Relaxed point defects in ZrCdNi4 (F-43m)

Each is one defect in a periodic cell, named by the atoms that it adds and removes. Nearby atoms may have rearranged, and its site needn't be the most stable one. Unless it was free, the lattice is the bulk crystal's, which may come from another functional.

One interstitial C atom (CCd8Ni32Zr8), relaxed in r2SCAN with the lattice free:
49
Lattice="6.8518 0 -6.8518 -6.8984 -6.8984 -0.0466 0 6.8518 -6.8518" pbc="T T T"
Cd 1.667 1.691 -12.019
Cd 5.112 5.136 -12.026
Ni 0.819 -0.873 -11.174
Ni -0.897 0.843 -11.174
Ni 4.23 2.548 -11.162
Ni 2.523 4.254 -11.162
Zr 3.391 -0.016 -10.294
Ni -0.957 -0.933 -9.616
Ni 0.819 0.844 -9.453
Ni 2.523 2.548 -9.455
Ni 4.204 4.228 -9.482
Cd 1.654 -1.712 -8.57
Cd -1.736 1.678 -8.57
Cd 5.112 1.684 -8.574
Cd 1.66 5.136 -8.574
C -1.017 -0.992 -7.85
Ni -0.957 -2.758 -7.79
Ni -2.782 -0.933 -7.79
Ni 0.819 -4.316 -7.73
Ni 4.26 -0.85 -7.708
Ni -4.34 0.843 -7.73
Ni 2.583 0.868 -7.713
Ni 0.844 2.607 -7.713
Ni -0.875 4.284 -7.708
Zr -0.053 -6.881 -6.887
Zr 3.391 -3.437 -6.874
Zr 3.39 3.414 -6.86
Zr 0.195 0.219 -6.638
Ni -0.897 -4.316 -6.015
Ni 0.819 -2.595 -6.014
Ni -4.34 -0.873 -6.015
Ni 2.583 -0.855 -5.989
Ni -2.619 0.844 -6.014
Ni 4.27 0.874 -5.983
Ni -0.879 2.607 -5.989
Ni 0.85 4.295 -5.983
Cd -1.736 -1.712 -5.179
Cd 1.81 1.834 -5.023
Ni -2.592 -4.282 -4.288
Ni -4.306 -2.567 -4.288
Ni 0.844 -0.855 -4.251
Ni -0.879 0.868 -4.251
Zr -0.041 -3.437 -3.443
Zr 3.39 -0.002 -3.444
Zr -0.027 3.414 -3.444
Ni -4.306 -4.282 -2.573
Ni -2.597 -2.573 -2.579
Ni -0.875 -0.85 -2.573
Ni 0.85 0.874 -2.563
